Crystal record: Zr4N4At3Br (Fmm2)

Zr4N4At3Br was derived from HfNAt (Pmmn; itself a constructed crystal) by replacing 25% of the At by Br in an ordered pattern, then replacing Hf by Zr.

How was it computed?
r2SCAN+D3(BJ): meta-GGA DFT (our DFT code), gave the structure
HSE06+D3(BJ): hybrid DFT (our DFT code), relaxed for itself

Computing times, on virtual CPUs of a shared AMD EPYC server
Method | k-points | One run
r2SCAN+D3(BJ) (our DFT code) | 6×6×6 | 3.8 min on 2 CPUs
r2SCAN+SOC (our DFT code) | 6×6×6 | 5 min on 6 CPUs
DD-PBE0 (our DFT code) | 3×3×3 | 1.8 min on 4 CPUs
HSE06+D3(BJ) (our DFT code) | 6×6×6 | 5.6 min on 16 CPUs
One run is the wall time to compute the 12-atom cell from scratch, at fixed geometry with those k-points, plus any analysis of its bands, orbitals and charges, which differs between methods. One run of DD-PBE0 (our DFT code) leaves out the run for its permittivity.

The formation energy's elemental references include the Br2 molecule. Spin-orbit coupling splits the 6p bands of At by 2 eV or more, so the gaps, masses and densities of states of a method without it are rough. HSE06+D3(BJ) (our DFT code): In tests on layered crystals, this functional made a layer's own lattice about 1% too small, and put the layers about 3% too close.

What does the calculation predict?
Band gap (eV): r2SCAN+D3(BJ) gives 1.18, HSE06+D3(BJ) gives 1.66
Formation energy (eV/atom): r2SCAN+D3(BJ) gives −1.744, HSE06+D3(BJ) gives −1.676
Volume per atom (Å³): r2SCAN+D3(BJ) gives 24.69, HSE06+D3(BJ) gives 23.42

In r2SCAN+D3(BJ) the valence edge is mainly At p; the conduction edge is mainly Zr d. VdW-DF2 in the program VASP disagrees on the volume per atom, giving 26.95 Å³. r2SCAN+SOC in our DFT code disagrees on the band gap, giving 0.73 eV.

What is known of its stability?
At 0 K, r2SCAN+D3(BJ) finds no imaginary vibration at the zone centre.

Where are the atoms?
The crystal is orthorhombic (Fmm2). Its primitive cell in fractional coordinates:
a, b, c = 5.554, 5.554, 10.345 Å; α, β, γ = 104.14°, 104.14°, 95.18°
N 0.2594 0.7594 0.0189
N 0.7617 0.2617 0.0235
N 0.2367 0.2367 0.9733
N 0.7367 0.7367 0.9733
Zr 0.0436 0.0422 0.0857
Zr 0.5422 0.5436 0.0857
Zr 0.4563 0.9563 0.9088
Zr 0.9525 0.4525 0.9088
Br 0.5968 0.0968 0.6936
At 0.0794 0.5794 0.6588
At 0.9174 0.9174 0.3347
At 0.4174 0.4174 0.3347